Relaxed surfaces of LiHgPS4 (I-4)

Miller indices refer to the conventional cell with roughly a = 6.0 Å, c = 9.4 Å. A slab's termination, or an adsorbate's site, needn't be the most stable one. Unless it was free, the lattice is the bulk crystal's, which may come from another functional.

A (101) slab (3 Hg, 3 Li, 3 P and 12 S atoms), relaxed in r2SCAN with the first 7 atoms held:
21
Lattice="5.9515 0 0 -2.9758 5.5395 0 0 0 27.3984" pbc="T T F"
S 1.305 4.086 12.09
Li 2.976 2.342 12.399
S 1.779 0.344 13.107
P 0 4.313 13.654
S -1.305 2.8 14.109
Hg 0 0.744 14.909
S 1.197 4.482 15.309
S 3.963 1.483 7.024
Li -0.148 0.291 7.913
S 1.841 3.622 8.079
P 2.984 1.984 8.668
S 1.626 0.634 9.46
Hg -0.02 4.014 9.655
S 4.222 2.266 10.305
S 1.245 0.8 17.233
Li 0.062 4.706 17.394
S -1.173 2.673 18.098
P -0.079 1.024 18.769
S 1.612 5.083 19.25
Hg 2.777 2.54 19.381
S 0.962 1.423 20.502

A (100) slab (4 Hg, 4 Li, 4 P and 16 S atoms), relaxed in r2SCAN:
28
Lattice="5.9515 0 0 0 9.3446 0 0 0 25.6773" pbc="T T F"
S 1.195 5.897 7.141
S 4.946 8.261 7.113
P 0.058 6.982 8.335
Li 2.854 4.908 8.53
Hg 3.139 8.63 8.647
S 4.661 6.039 9.594
S 1.145 8.031 9.796
S 1.761 3.377 10.026
S 4.247 1.351 10.124
P 2.989 2.365 11.346
Li 5.943 0.187 11.366
Hg 0.012 4.619 11.363
S 1.69 1.362 12.573
S 4.127 3.466 12.659
S 4.801 8.139 13.019
S 1.286 6.034 13.105
Li 2.984 4.86 14.312
P 5.939 7.037 14.331
Hg 2.964 9.291 14.315
S 4.68 6.024 15.553
S 1.215 8.049 15.652
S 1.831 3.359 15.882
S 4.267 1.367 16.084
Hg 5.788 3.957 17.03
Li 0.122 0.236 17.147
P 2.918 2.31 17.343
S 1.78 1.224 18.536
S 3.981 3.589 18.564

A (301) slab (6 Hg, 6 Li, 6 P and 24 S atoms), relaxed in r2SCAN with the first 16 atoms held:
42
Lattice="5.9515 0 0 -2.9758 14.3294 0 0 0 26.719" pbc="T T F"
S -1.197 7.518 11.274
S 1.671 10.169 11.353
Li 2.976 3.952 11.851
S -1.779 12.164 11.887
P 0 6.238 12.336
Hg 2.976 8.523 12.822
S 4.281 0.289 12.892
S 1.779 2.329 13.215
S 4.647 4.98 13.293
S 1.197 6.976 13.827
Li 2.976 13.093 13.792
P 2.976 1.049 14.277
Hg 0 3.335 14.762
S -1.671 9.43 14.832
S 1.779 11.47 15.155
S -1.305 14.121 15.234
S 4.187 1.373 6.989
S 2.008 3.709 7.473
Li 5.88 0.126 8.117
P 3.063 2.191 8.389
S -1.815 10.53 8.919
Hg 0.207 3.768 9.063
S 1.814 12.689 9.315
S 1.708 1.02 9.433
S 4.165 2.896 10.033
Li -0.137 9.347 10.081
P 3.034 11.36 10.339
Hg 0.035 13.557 10.84
S 1.266 5.46 10.945
Li 0.012 7.926 15.692
S 4.168 1.785 15.789
P 2.925 10.113 16.251
Hg -0.276 11.965 16.298
S 1.271 4.235 16.829
S -1.165 6.238 17.044
S 1.671 8.839 17.18
Li 3.083 2.895 17.601
S -1.952 10.988 17.763
P -0.086 4.9 18.249
Hg 2.795 6.548 18.302
S 4.719 3.595 19.186
S 0.98 5.887 19.716

A (123) slab (6 Hg, 6 Li, 6 P and 24 S atoms), relaxed in r2SCAN with the first 16 atoms held:
42
Lattice="6.2882 0 0 -2.8164 13.0065 0 0 0 27.3358" pbc="T T F"
Hg 0.655 5.588 11.527
S 1.849 7.855 11.609
S 4.515 6.093 12.172
Li 0.655 1.504 12.539
P 0.983 12.468 13.045
S 1.401 3.742 13.14
S 4.617 1.331 13.235
Hg -2.161 10.425 13.551
S -0.968 12.692 13.633
S 1.698 10.93 14.195
Li 4.127 6.34 14.562
P 0.983 4.298 15.068
S -1.416 8.578 15.164
S 1.8 6.168 15.258
Hg 4.127 2.255 15.574
S -0.968 4.522 15.656
S 0.348 2.275 7.073
Li 3.629 4.931 8.7
P 0.355 2.732 8.943
S 4.102 7.251 9.024
S 1.328 4.532 9.302
S 4.824 3.226 9.887
Hg 3.381 1.333 10.099
S 0.968 1.108 10.163
Li 0.65 9.675 10.67
P 3.801 7.613 10.947
S 1.358 12.003 11.091
S -1.672 9.506 11.243
S 1.733 2.851 16.288
Li 1.305 11.271 16.572
Hg 0.712 7.259 17.083
P -1.953 9.168 17.074
S -1.048 11.019 17.218
S 4.738 0.482 17.258
S 2.393 9.361 17.598
S -1.22 7.772 18.404
Li 0.908 2.76 18.559
Hg -2.035 12.24 19.1
P 4.293 1.094 19.217
S 5.056 2.891 19.568
S 2.3 1.21 19.749
S 2.158 12.497 20.33
